Relaxed structures: P63/mmc PtSn(10-11) on Fm-3m MnO(100)

3 cells of PtSn(10-11) on 4 of MnO(100), with [01-1-1] along [001]; the film is strained by −0.5% and −3.8% in the plane and +2.6% along its normal. The learned potential PET-MAD placed the film on the substrate, for up to three pairs of terminations. DFT then relaxed up to 6 Å on each side of the interface, with the rest of the substrate held and the rest of the film rigid, and the same atoms of each slab alone.

The interface (72 Mn, 72 O, 24 Pt and 24 Sn atoms), relaxed in r2SCAN+rVV10:
192
Lattice="6.2823 6.158 0 -6.2823 6.158 0 0 0 44.8" pbc="T T F"
Mn 0 2.577 7.128
O -1.571 4.116 7.128
O 1.571 4.116 7.128
Mn -3.141 5.656 7.128
Mn 0 5.656 7.128
Mn 3.141 5.656 7.128
O -4.712 7.195 7.128
O -1.571 7.195 7.128
O 1.571 7.195 7.128
O 4.712 7.195 7.128
Mn -3.141 8.735 7.128
Mn 0 8.735 7.128
Mn 3.141 8.735 7.128
O -1.571 10.274 7.128
O 1.571 10.274 7.128
Mn 0 11.814 7.128
O 0 2.639 9.326
Mn -1.571 4.179 9.326
Mn 1.571 4.179 9.326
O -3.141 5.718 9.326
O 0 5.718 9.326
O 3.141 5.718 9.326
Mn -4.712 7.258 9.326
Mn -1.571 7.258 9.326
Mn 1.571 7.258 9.326
Mn 4.712 7.258 9.326
O -3.141 8.797 9.326
O 0 8.797 9.326
O 3.141 8.797 9.326
Mn -1.571 10.337 9.326
Mn 1.571 10.337 9.326
O 0 11.876 9.326
Mn 0 2.702 11.525
O -1.571 4.242 11.525
O 1.571 4.242 11.525
Mn -3.141 5.781 11.525
Mn 0 5.781 11.525
Mn 3.141 5.781 11.525
O -4.712 7.321 11.525
O -1.571 7.321 11.525
O 1.571 7.321 11.525
O 4.712 7.321 11.525
Mn -3.141 8.86 11.525
Mn 0 8.86 11.525
Mn 3.141 8.86 11.525
O -1.571 10.4 11.525
O 1.571 10.4 11.525
Mn 0 11.939 11.525
O 0 2.765 13.723
Mn -1.571 4.304 13.723
Mn 1.571 4.304 13.723
O -3.141 5.844 13.723
O 0 5.844 13.723
O 3.141 5.844 13.723
Mn -4.712 7.383 13.723
Mn -1.571 7.383 13.723
Mn 1.571 7.383 13.723
Mn 4.712 7.383 13.723
O -3.141 8.923 13.723
O 0 8.923 13.723
O 3.141 8.923 13.723
Mn -1.571 10.462 13.723
Mn 1.571 10.462 13.723
O 0 12.002 13.723
Mn 0 2.828 15.921
O -1.571 4.367 15.921
O 1.571 4.367 15.921
Mn -3.141 5.907 15.921
Mn 0 5.907 15.921
Mn 3.141 5.907 15.921
O -4.712 7.446 15.921
O -1.571 7.446 15.921
O 1.571 7.446 15.921
O 4.712 7.446 15.921
Mn -3.141 8.986 15.921
Mn 0 8.986 15.921
Mn 3.141 8.986 15.921
O -1.571 10.525 15.921
O 1.571 10.525 15.921
Mn 0 12.065 15.921
O 0 2.891 18.12
Mn -1.571 4.43 18.12
Mn 1.571 4.43 18.12
O -3.141 5.97 18.12
O 0 5.97 18.12
O 3.141 5.97 18.12
Mn -4.712 7.509 18.12
Mn -1.571 7.509 18.12
Mn 1.571 7.509 18.12
Mn 4.712 7.509 18.12
O -3.141 9.049 18.12
O 0 9.049 18.12
O 3.141 9.049 18.12
Mn -1.571 10.588 18.12
Mn 1.571 10.588 18.12
O 0 12.127 18.12
Mn 0.001 2.955 20.32
O -1.573 4.486 20.308
O 1.567 4.493 20.318
Mn -3.133 6.03 20.329
Mn -0.013 6.028 20.326
Mn 3.135 6.024 20.324
O -4.707 7.568 20.323
O -1.568 7.569 20.323
O 1.569 7.57 20.323
O 4.707 7.566 20.311
Mn -3.138 9.11 20.322
Mn -0.006 9.104 20.327
Mn 3.142 9.113 20.32
O 1.566 10.646 20.326
O -1.568 10.651 20.316
Mn 0 12.187 20.317
O -0.012 2.996 22.49
Mn -1.565 4.558 22.51
Mn 1.549 4.555 22.517
O -3.13 6.076 22.503
O 0.001 6.088 22.523
O 3.151 6.074 22.508
Mn 1.538 7.632 22.476
Mn 4.718 7.638 22.483
Mn -4.711 7.653 22.483
O -3.154 9.18 22.502
O -0.024 9.183 22.522
O 3.125 9.173 22.509
Mn -1.575 10.712 22.495
Mn 1.551 10.73 22.505
O 0.024 12.272 22.509
Mn -1.582 7.643 22.557
O 1.79 7.636 24.523
O -4.371 7.651 24.52
O -1.43 1.487 24.597
O -1.762 4.502 24.636
O 1.308 4.466 24.6
O 4.554 4.657 24.625
O 1.371 10.777 24.576
Mn 3.225 6.239 24.733
O -1.401 7.658 24.674
Mn 3.072 9.208 24.666
Mn -0.169 3.073 24.838
Mn 3.082 3.189 24.776
Mn -3.061 6.096 24.775
Mn 6.237 6.121 24.757
Mn 0.021 6.186 24.802
Mn -0.123 9.263 24.831
Pt -4.811 7.591 26.597
Pt 1.708 5.481 26.778
Pt 1.671 9.608 26.828
Sn -2.287 3.428 27.875
Sn 3.991 5.518 27.906
Sn -2.47 7.553 27.865
Pt -0.689 5.558 28.006
Pt -0.691 9.547 28.038
Pt -0.612 1.397 28.223
Sn 1.106 7.529 28.347
Sn 1.023 3.476 28.393
Sn -5.253 5.498 28.377
Pt 3.391 3.454 29.62
Pt -2.887 5.481 29.609
Pt 3.427 7.568 29.702
Sn -0.569 5.502 30.889
Sn -0.563 9.597 30.893
Sn -0.527 1.394 30.971
Pt -5.107 5.488 31.147
Pt 1.159 7.544 31.119
Pt 1.175 3.462 31.155
Sn -3.399 3.451 31.42
Sn 2.893 5.498 31.412
Sn -3.381 7.55 31.39
Pt -1.042 3.445 32.67
Pt 5.24 5.498 32.67
Pt -1.042 7.551 32.67
Sn 1.281 3.445 33.957
Sn -5.001 5.498 33.957
Sn 1.281 7.551 33.957
Pt -3.278 3.445 34.174
Pt 3.004 5.497 34.174
Pt -3.278 7.55 34.174
Sn -1.535 5.499 34.435
Sn 4.748 7.552 34.435
Sn -1.535 9.604 34.435
Pt 0.817 1.389 35.762
Pt 0.817 5.494 35.762
Pt 0.817 9.599 35.762
Sn -3.146 3.444 37.021
Sn 3.136 5.497 37.021
Sn -3.146 7.549 37.021
Pt -1.544 5.495 37.123
Pt 4.739 7.547 37.123
Pt -1.544 9.6 37.123
Sn 0.263 3.444 37.514
Sn 0.263 7.55 37.514
Sn 0.263 11.655 37.514

The strained slab of P63/mmc PtSn(10-11) alone (24 Pt and 24 Sn atoms), relaxed in r2SCAN+rVV10:
48
Lattice="6.2823 6.158 0 -6.2823 6.158 0 0 0 24" pbc="T T F"
Pt 1.587 5.477 6.662
Pt -4.696 7.529 6.662
Pt 1.587 9.582 6.662
Sn -2.372 3.423 7.694
Sn 3.912 5.476 7.69
Sn -2.371 7.529 7.69
Pt -0.7 1.371 8.012
Pt -0.7 5.476 8.012
Pt -0.699 9.581 8.013
Sn 1.039 3.424 8.206
Sn -5.244 5.476 8.206
Sn 1.039 7.529 8.206
Pt 3.361 3.423 9.518
Pt -2.921 5.477 9.519
Pt 3.361 7.527 9.518
Sn -0.596 1.368 10.786
Sn -0.595 5.474 10.786
Sn -0.596 9.579 10.786
Pt 1.124 3.421 10.99
Pt -5.158 5.474 10.991
Pt 1.124 7.527 10.991
Sn -3.435 3.422 11.267
Sn 2.847 5.474 11.268
Sn -3.435 7.528 11.268
Pt -1.086 3.42 12.531
Pt 5.197 5.473 12.531
Pt -1.086 7.525 12.531
Sn 1.238 3.42 13.818
Sn -5.045 5.473 13.818
Sn 1.238 7.525 13.818
Pt -3.322 3.42 14.035
Pt 2.961 5.472 14.035
Pt -3.322 7.525 14.035
Sn -1.578 5.474 14.296
Sn 4.704 7.526 14.296
Sn -1.578 9.579 14.296
Pt 0.773 1.363 15.623
Pt 0.773 5.469 15.623
Pt 0.773 9.574 15.623
Sn -3.19 3.419 16.882
Sn 3.092 5.471 16.882
Sn -3.19 7.524 16.882
Pt -1.587 5.47 16.984
Pt 4.695 7.522 16.984
Pt -1.587 9.575 16.984
Sn 0.219 3.419 17.375
Sn 0.219 7.524 17.375
Sn 0.219 11.63 17.375

The interface (72 Mn, 72 O, 24 Pt and 24 Sn atoms), relaxed in r2SCAN+rVV10:
192
Lattice="6.2823 6.158 0 -6.2823 6.158 0 0 0 44.8" pbc="T T F"
Mn 0 2.577 6.9
O -1.571 4.116 6.9
O 1.571 4.116 6.9
Mn -3.141 5.656 6.9
Mn 0 5.656 6.9
Mn 3.141 5.656 6.9
O -4.712 7.195 6.9
O -1.571 7.195 6.9
O 1.571 7.195 6.9
O 4.712 7.195 6.9
Mn -3.141 8.735 6.9
Mn 0 8.735 6.9
Mn 3.141 8.735 6.9
O -1.571 10.274 6.9
O 1.571 10.274 6.9
Mn 0 11.814 6.9
O 0 2.639 9.098
Mn -1.571 4.179 9.098
Mn 1.571 4.179 9.098
O -3.141 5.718 9.098
O 0 5.718 9.098
O 3.141 5.718 9.098
Mn -4.712 7.258 9.098
Mn -1.571 7.258 9.098
Mn 1.571 7.258 9.098
Mn 4.712 7.258 9.098
O -3.141 8.797 9.098
O 0 8.797 9.098
O 3.141 8.797 9.098
Mn -1.571 10.337 9.098
Mn 1.571 10.337 9.098
O 0 11.876 9.098
Mn 0 2.702 11.297
O -1.571 4.242 11.297
O 1.571 4.242 11.297
Mn -3.141 5.781 11.297
Mn 0 5.781 11.297
Mn 3.141 5.781 11.297
O -4.712 7.321 11.297
O -1.571 7.321 11.297
O 1.571 7.321 11.297
O 4.712 7.321 11.297
Mn -3.141 8.86 11.297
Mn 0 8.86 11.297
Mn 3.141 8.86 11.297
O -1.571 10.4 11.297
O 1.571 10.4 11.297
Mn 0 11.939 11.297
O 0 2.765 13.495
Mn -1.571 4.304 13.495
Mn 1.571 4.304 13.495
O -3.141 5.844 13.495
O 0 5.844 13.495
O 3.141 5.844 13.495
Mn -4.712 7.383 13.495
Mn -1.571 7.383 13.495
Mn 1.571 7.383 13.495
Mn 4.712 7.383 13.495
O -3.141 8.923 13.495
O 0 8.923 13.495
O 3.141 8.923 13.495
Mn -1.571 10.462 13.495
Mn 1.571 10.462 13.495
O 0 12.002 13.495
Mn 0 2.828 15.693
O -1.571 4.367 15.693
O 1.571 4.367 15.693
Mn -3.141 5.907 15.693
Mn 0 5.907 15.693
Mn 3.141 5.907 15.693
O -4.712 7.446 15.693
O -1.571 7.446 15.693
O 1.571 7.446 15.693
O 4.712 7.446 15.693
Mn -3.141 8.986 15.693
Mn 0 8.986 15.693
Mn 3.141 8.986 15.693
O -1.571 10.525 15.693
O 1.571 10.525 15.693
Mn 0 12.065 15.693
O 0 2.891 17.892
Mn -1.571 4.43 17.892
Mn 1.571 4.43 17.892
O -3.141 5.97 17.892
O 0 5.97 17.892
O 3.141 5.97 17.892
Mn -4.712 7.509 17.892
Mn -1.571 7.509 17.892
Mn 1.571 7.509 17.892
Mn 4.712 7.509 17.892
O -3.141 9.049 17.892
O 0 9.049 17.892
O 3.141 9.049 17.892
Mn -1.571 10.588 17.892
Mn 1.571 10.588 17.892
O 0 12.127 17.892
Mn 0.002 2.949 20.093
O -1.578 4.495 20.101
O 1.576 4.494 20.091
Mn -3.151 6.032 20.111
Mn 0.002 6.04 20.096
Mn 3.149 6.032 20.11
O -4.712 7.566 20.097
O -1.567 7.577 20.116
O 1.569 7.577 20.106
O 4.712 7.571 20.112
Mn -3.131 9.115 20.108
Mn 0.002 9.121 20.117
Mn 3.129 9.114 20.113
O 1.565 10.649 20.11
O -1.561 10.651 20.112
Mn 0.002 12.179 20.114
O -0.001 3.011 22.272
Mn -1.566 4.565 22.268
Mn 1.559 4.569 22.267
O -3.162 6.093 22.303
O -0.002 6.103 22.277
O 3.173 6.085 22.29
Mn -4.732 7.642 22.298
Mn -1.547 7.642 22.306
Mn 1.554 7.641 22.312
Mn 4.736 7.637 22.296
O -3.109 9.178 22.287
O 3.121 9.173 22.309
O -0.005 12.235 22.343
O -0.005 9.194 22.356
Mn -1.543 10.715 22.358
Mn 1.547 10.719 22.365
O -1.597 4.605 24.329
O 1.581 4.602 24.349
O -1.568 1.544 24.377
Mn 3.1 3.076 24.446
O 1.596 7.649 24.424
O -4.675 7.717 24.419
O -1.561 7.661 24.385
Mn -3.132 3.082 24.479
O -4.685 4.608 24.538
Mn -3.13 6.186 24.471
Mn 3.11 6.186 24.461
Mn -0.001 3.157 24.564
O 4.65 4.602 24.566
Mn 0.006 6.086 24.594
Mn 0.038 0.097 24.665
Mn 0.033 9.154 24.671
Sn 4.218 4.646 27.029
Sn -2.13 2.594 27.096
Sn -2.137 6.697 27.105
Pt -0.33 4.658 27.302
Pt -0.303 0.497 27.384
Pt -0.3 8.786 27.395
Sn 1.352 10.8 27.394
Sn 1.277 6.709 27.544
Sn 1.256 2.589 27.571
Pt -2.662 4.634 28.803
Pt 3.619 6.721 28.767
Pt -2.667 8.745 28.756
Sn -0.334 0.54 30.131
Sn -0.328 4.644 30.093
Sn -0.342 8.752 30.138
Pt 1.42 6.688 30.348
Pt 1.422 10.805 30.332
Pt 1.425 2.602 30.359
Sn 3.161 4.648 30.575
Sn -3.138 6.704 30.59
Sn 3.135 8.744 30.602
Pt -0.787 2.593 31.883
Pt -0.785 6.696 31.886
Pt -0.781 10.805 31.893
Sn 1.549 2.592 33.154
Sn -4.733 4.645 33.154
Sn 1.549 6.698 33.154
Pt 3.266 4.644 33.38
Pt -3.016 6.697 33.38
Pt 3.266 8.749 33.38
Sn -1.292 4.645 33.63
Sn 4.99 6.697 33.63
Sn -1.292 8.75 33.63
Pt 1.046 4.641 34.912
Pt -5.236 6.694 34.912
Pt 1.046 8.747 34.912
Sn 3.359 4.642 36.219
Sn -2.923 6.695 36.219
Sn 3.359 8.748 36.219
Pt -1.198 4.641 36.37
Pt 5.085 6.693 36.37
Pt -1.198 8.746 36.37
Sn 0.468 2.59 36.792
Sn 0.468 6.696 36.792
Sn 0.468 10.801 36.792
Pt -3.472 4.64 37.781
Pt 2.81 6.693 37.781
Pt -3.472 8.745 37.781

The strained slab of P63/mmc PtSn(10-11) alone (24 Pt and 24 Sn atoms), relaxed in r2SCAN+rVV10:
48
Lattice="6.2823 6.158 0 -6.2823 6.158 0 0 0 24" pbc="T T F"
Sn -2.128 2.596 6.622
Sn 4.155 4.648 6.623
Sn -2.128 6.701 6.622
Pt -0.323 0.544 7.034
Pt -0.324 4.649 7.033
Pt -0.323 8.754 7.034
Sn 1.284 2.596 7.122
Sn 1.284 6.701 7.122
Sn 1.284 10.807 7.122
Pt -2.673 4.648 8.38
Pt 3.609 6.7 8.38
Pt -2.673 8.753 8.38
Sn -0.342 0.542 9.725
Sn -0.343 4.647 9.724
Sn -0.343 8.752 9.725
Pt 1.409 2.595 9.948
Pt 1.409 6.7 9.948
Pt 1.409 10.805 9.948
Sn 3.132 4.647 10.179
Sn -3.15 6.7 10.179
Sn 3.132 8.753 10.179
Pt -0.807 2.594 11.487
Pt -0.807 6.699 11.487
Pt -0.807 10.805 11.487
Sn 1.523 2.594 12.751
Sn 1.523 6.7 12.751
Sn 1.523 10.805 12.751
Pt 3.24 4.646 12.977
Pt -3.042 6.699 12.977
Pt 3.24 8.751 12.977
Sn -1.318 4.647 13.226
Sn 4.964 6.699 13.226
Sn -1.318 8.752 13.226
Pt 1.02 4.644 14.509
Pt -5.262 6.696 14.509
Pt 1.02 8.749 14.509
Sn 3.333 4.644 15.816
Sn -2.949 6.697 15.816
Sn 3.333 8.75 15.816
Pt -1.224 4.643 15.967
Pt 5.059 6.696 15.967
Pt -1.224 8.748 15.967
Sn 0.442 2.592 16.39
Sn 0.442 6.698 16.39
Sn 0.442 10.803 16.39
Pt -3.498 4.642 17.378
Pt 2.784 6.695 17.378
Pt -3.498 8.747 17.378
